Relaxed surfaces of NbO4Ca4 (I4/mmm)

Miller indices refer to the conventional cell with roughly a = 3.4 Å, c = 67.6 Å. A slab's termination, or an adsorbate's site, needn't be the most stable one. Unless it was free, the lattice is the bulk crystal's, which may come from another functional.

A (001) slab with Ca12O12 beyond the crystal's formula (24 Ca, 3 Nb and 24 O atoms), relaxed in r2SCAN:
51
Lattice="3.3884 0 0 0 3.3884 0 0 0 75.2953" pbc="T T F"
O 0 0 7.588
Ca 1.694 1.694 7.558
Ca 0 0 9.926
O 1.694 1.694 9.921
O 0 0 12.334
Ca 1.694 1.694 12.325
Ca 0 0 14.723
O 1.694 1.694 14.728
O 0 0 17.126
Ca 1.694 1.694 17.12
Ca 0 0 19.518
O 1.694 1.694 19.523
O 0 0 21.92
Ca 1.694 1.694 21.915
Ca 0 0 24.311
O 1.694 1.694 24.317
O 0 0 26.714
Ca 1.694 1.694 26.708
Ca 0 0 29.105
O 1.694 1.694 29.111
O 0 0 31.505
Ca 1.694 1.694 31.5
Ca 0 0 33.903
O 1.694 1.694 33.914
Nb 1.694 1.694 36.183
Nb 0 0 37.648
Nb 1.694 1.694 39.112
Ca 0 0 41.392
O 1.694 1.694 41.381
O 0 0 43.791
Ca 1.694 1.694 43.795
Ca 0 0 46.19
O 1.694 1.694 46.184
O 0 0 48.582
Ca 1.694 1.694 48.587
Ca 0 0 50.984
O 1.694 1.694 50.978
O 0 0 53.375
Ca 1.694 1.694 53.381
Ca 0 0 55.778
O 1.694 1.694 55.772
O 0 0 58.169
Ca 1.694 1.694 58.175
Ca 0 0 60.572
O 1.694 1.694 60.568
O 0 0 62.961
Ca 1.694 1.694 62.971
Ca 0 0 65.369
O 1.694 1.694 65.374
O 0 0 67.707
Ca 1.694 1.694 67.737

A (001) slab with Ca10O10 beyond the crystal's formula (22 Ca, 3 Nb and 22 O atoms), relaxed in r2SCAN:
47
Lattice="3.3884 0 0 0 3.3884 0 0 0 70.4759" pbc="T T F"
Ca 1.694 1.694 7.54
O 0 0 7.57
Ca 0 0 9.91
O 1.694 1.694 9.904
O 0 0 12.317
Ca 1.694 1.694 12.308
Ca 0 0 14.706
O 1.694 1.694 14.712
O 0 0 17.11
Ca 1.694 1.694 17.104
Ca 0 0 19.502
O 1.694 1.694 19.508
O 0 0 21.906
Ca 1.694 1.694 21.9
Ca 0 0 24.298
O 1.694 1.694 24.304
O 0 0 26.703
Ca 1.694 1.694 26.697
Ca 0 0 29.093
O 1.694 1.694 29.098
O 0 0 31.506
Ca 1.694 1.694 31.494
Nb 0 0 33.773
Nb 1.694 1.694 35.238
Nb 0 0 36.703
O 0 0 38.97
Ca 1.694 1.694 38.982
Ca 0 0 41.383
O 1.694 1.694 41.378
O 0 0 43.773
Ca 1.694 1.694 43.779
Ca 0 0 46.178
O 1.694 1.694 46.172
O 0 0 48.57
Ca 1.694 1.694 48.576
Ca 0 0 50.974
O 1.694 1.694 50.968
O 0 0 53.366
Ca 1.694 1.694 53.372
Ca 0 0 55.77
O 1.694 1.694 55.764
O 0 0 58.159
Ca 1.694 1.694 58.168
Ca 0 0 60.566
O 1.694 1.694 60.572
O 0 0 62.906
Ca 1.694 1.694 62.936

A (001) slab with Ca8O8 beyond the crystal's formula (20 Ca, 3 Nb and 20 O atoms), relaxed in r2SCAN:
43
Lattice="3.3884 0 0 0 3.3884 0 0 0 65.6849" pbc="T T F"
Ca 1.694 1.694 7.535
O 0 0 7.568
Ca 0 0 9.905
O 1.694 1.694 9.902
O 0 0 12.315
Ca 1.694 1.694 12.303
Ca 0 0 14.702
O 1.694 1.694 14.709
O 0 0 17.108
Ca 1.694 1.694 17.1
Ca 0 0 19.499
O 1.694 1.694 19.507
O 0 0 21.905
Ca 1.694 1.694 21.897
Ca 0 0 24.296
O 1.694 1.694 24.304
O 0 0 26.698
Ca 1.694 1.694 26.692
Ca 0 0 29.096
O 1.694 1.694 29.111
Nb 1.694 1.694 31.377
Nb 0 0 32.842
Nb 1.694 1.694 34.308
Ca 0 0 36.589
O 1.694 1.694 36.574
O 0 0 38.987
Ca 1.694 1.694 38.993
Ca 0 0 41.389
O 1.694 1.694 41.381
O 0 0 43.78
Ca 1.694 1.694 43.788
Ca 0 0 46.186
O 1.694 1.694 46.178
O 0 0 48.577
Ca 1.694 1.694 48.585
Ca 0 0 50.983
O 1.694 1.694 50.976
O 0 0 53.37
Ca 1.694 1.694 53.381
Ca 0 0 55.78
O 1.694 1.694 55.783
O 0 0 58.117
Ca 1.694 1.694 58.15

A (001) slab (12 Ca, 3 Nb and 12 O atoms), relaxed in r2SCAN:
27
Lattice="3.3884 0 0 0 3.3884 0 0 0 46.4983" pbc="T T F"
Ca 0 0 7.535
O 1.694 1.694 7.575
O 0 0 9.904
Ca 1.694 1.694 9.904
Ca 0 0 12.302
O 1.694 1.694 12.318
O 0 0 14.713
Ca 1.694 1.694 14.701
Ca 0 0 17.097
O 1.694 1.694 17.108
O 0 0 19.52
Ca 1.694 1.694 19.503
Nb 0 0 21.784
Nb 1.694 1.694 23.249
Nb 0 0 24.715
O 0 0 26.978
Ca 1.694 1.694 26.995
Ca 0 0 29.401
O 1.694 1.694 29.39
O 0 0 31.785
Ca 1.694 1.694 31.797
Ca 0 0 34.196
O 1.694 1.694 34.18
O 0 0 36.594
Ca 1.694 1.694 36.594
O 1.694 1.694 38.924
Ca 0 0 38.963

A (001) slab with Ca2O2 beyond the crystal's formula (14 Ca, 3 Nb and 14 O atoms), relaxed in r2SCAN:
31
Lattice="3.3884 0 0 0 3.3884 0 0 0 51.2944" pbc="T T F"
Ca 1.694 1.694 7.542
O 0 0 7.578
Ca 0 0 9.912
O 1.694 1.694 9.911
O 0 0 12.323
Ca 1.694 1.694 12.308
Ca 0 0 14.706
O 1.694 1.694 14.717
O 0 0 17.115
Ca 1.694 1.694 17.103
Ca 0 0 19.499
O 1.694 1.694 19.509
O 0 0 21.921
Ca 1.694 1.694 21.904
Nb 0 0 24.181
Nb 1.694 1.694 25.647
Nb 0 0 27.113
O 0 0 29.374
Ca 1.694 1.694 29.391
Ca 0 0 31.795
O 1.694 1.694 31.785
O 0 0 34.18
Ca 1.694 1.694 34.191
Ca 0 0 36.588
O 1.694 1.694 36.578
O 0 0 38.971
Ca 1.694 1.694 38.986
Ca 0 0 41.383
O 1.694 1.694 41.383
O 0 0 43.717
Ca 1.694 1.694 43.753

A (001) slab with Ca4O4 beyond the crystal's formula (16 Ca, 3 Nb and 16 O atoms), relaxed in r2SCAN:
35
Lattice="3.3884 0 0 0 3.3884 0 0 0 56.0909" pbc="T T F"
Ca 1.694 1.694 7.536
O 0 0 7.569
Ca 0 0 9.905
O 1.694 1.694 9.902
O 0 0 12.315
Ca 1.694 1.694 12.303
Ca 0 0 14.702
O 1.694 1.694 14.71
O 0 0 17.109
Ca 1.694 1.694 17.101
Ca 0 0 19.499
O 1.694 1.694 19.509
O 0 0 21.903
Ca 1.694 1.694 21.896
Ca 0 0 24.3
O 1.694 1.694 24.315
Nb 1.694 1.694 26.58
Nb 0 0 28.045
Nb 1.694 1.694 29.511
Ca 0 0 31.791
O 1.694 1.694 31.776
O 0 0 34.188
Ca 1.694 1.694 34.195
Ca 0 0 36.592
O 1.694 1.694 36.582
O 0 0 38.982
Ca 1.694 1.694 38.99
Ca 0 0 41.389
O 1.694 1.694 41.381
O 0 0 43.776
Ca 1.694 1.694 43.788
Ca 0 0 46.186
O 1.694 1.694 46.189
O 0 0 48.522
Ca 1.694 1.694 48.555

A (001) slab with Ca6O6 beyond the crystal's formula (18 Ca, 3 Nb and 18 O atoms), relaxed in r2SCAN:
39
Lattice="3.3884 0 0 0 3.3884 0 0 0 60.8868" pbc="T T F"
Ca 1.694 1.694 7.547
O 0 0 7.582
Ca 0 0 9.916
O 1.694 1.694 9.912
O 0 0 12.325
Ca 1.694 1.694 12.312
Ca 0 0 14.71
O 1.694 1.694 14.718
O 0 0 17.116
Ca 1.694 1.694 17.108
Ca 0 0 19.505
O 1.694 1.694 19.513
O 0 0 21.911
Ca 1.694 1.694 21.902
Ca 0 0 24.297
O 1.694 1.694 24.304
O 0 0 26.714
Ca 1.694 1.694 26.7
Nb 0 0 28.978
Nb 1.694 1.694 30.443
Nb 0 0 31.909
O 0 0 34.173
Ca 1.694 1.694 34.187
Ca 0 0 36.59
O 1.694 1.694 36.583
O 0 0 38.976
Ca 1.694 1.694 38.985
Ca 0 0 41.382
O 1.694 1.694 41.374
O 0 0 43.77
Ca 1.694 1.694 43.779
Ca 0 0 46.176
O 1.694 1.694 46.168
O 0 0 48.562
Ca 1.694 1.694 48.574
Ca 0 0 50.971
O 1.694 1.694 50.975
O 0 0 53.305
Ca 1.694 1.694 53.339
